Relaxed point defects in Li4Mn2Hg29Se32 (Cm)

Each is one defect in a periodic cell, named by the atoms that it adds and removes. Nearby atoms may have rearranged, and its site needn't be the most stable one. Unless it was free, the lattice is the bulk crystal's, which may come from another functional.

One interstitial H atom (HHg29Li4Mn2Se32), relaxed in r2SCAN+rVV10 with the lattice free:
68
Lattice="-8.7419 -8.6693 0.1626 -8.6469 8.5743 0.026 -17.2554 0.0017 -12.1322" pbc="T T T"
Li -17.445 -0.055 -12.087
Hg -30.161 4.252 -12.019
Hg -30.251 -4.12 -11.95
Hg -25.998 -0.071 -11.782
Se -19.555 -0.012 -10.652
Se -27.962 4.002 -10.573
Se -23.695 4.171 -10.633
Se -23.691 -4.618 -10.494
Se -28.019 -4.474 -10.533
Se -23.824 -0.184 -10.404
Se -15.457 -0.186 -10.397
Se -29.108 -0.179 -9.971
Hg -19.431 -2.281 -9.309
Hg -19.355 6.225 -9.055
H -30.214 -0.216 -8.993
Li -17.583 0.102 -9.044
Hg -23.769 2.101 -8.994
Hg -19.624 2.163 -9.022
Hg -23.669 -2.506 -8.919
Hg -19.421 -6.639 -8.792
Hg -15.219 2.066 -8.809
Hg -23.623 6.029 -8.781
Se -17.296 -2.058 -7.603
Se -21.458 -2.414 -7.459
Se -25.896 -2.168 -7.471
Se -17.26 -6.427 -7.378
Se -17.429 2.06 -7.379
Se -12.955 2.24 -7.419
Se -21.659 2.118 -7.348
Se -21.459 6.242 -7.319
Hg -17.648 -4.117 -5.999
Hg -21.604 -0.21 -6.006
Li -17.297 -0.079 -6.011
Hg -12.921 0.03 -5.956
Mn -12.958 4.308 -6.023
Hg -17.534 4.443 -6.048
Mn -12.964 -4.387 -5.92
Hg -17.255 -8.619 -5.838
Se -15.162 -4.209 -4.709
Se -15.112 4.417 -4.72
Se -15.218 -0.189 -4.584
Se -19.334 -0.193 -4.48
Se -10.706 -0.17 -4.497
Se -10.927 4.335 -4.505
Se -10.928 -4.388 -4.43
Se -23.683 -0.088 -4.369
Hg -15.407 2.179 -3.509
Hg -10.143 2.127 -3.341
Hg -14.845 -6.268 -3.16
Hg -6.491 -2.142 -2.973
Li -17.22 -0.234 -2.956
Hg -19.419 1.942 -2.894
Hg -14.979 -2.361 -2.846
Hg -10.93 -2.305 -2.756
Hg -10.794 6.512 -2.829
Se -13.038 2.148 -1.667
Se -8.167 2.095 -1.659
Se -12.905 -6.389 -1.358
Se -8.615 -2.262 -1.443
Se -4.338 -2.142 -1.404
Se -17.14 1.871 -1.425
Se -17.26 -2.174 -1.29
Se -13.017 -1.901 -1.203
Hg -11.054 0.779 -0.585
Hg -8.643 4.175 -0.139
Hg -8.543 -4.417 0.022
Hg -4.633 0.175 -0.039
Hg -14.429 0.826 -0.005
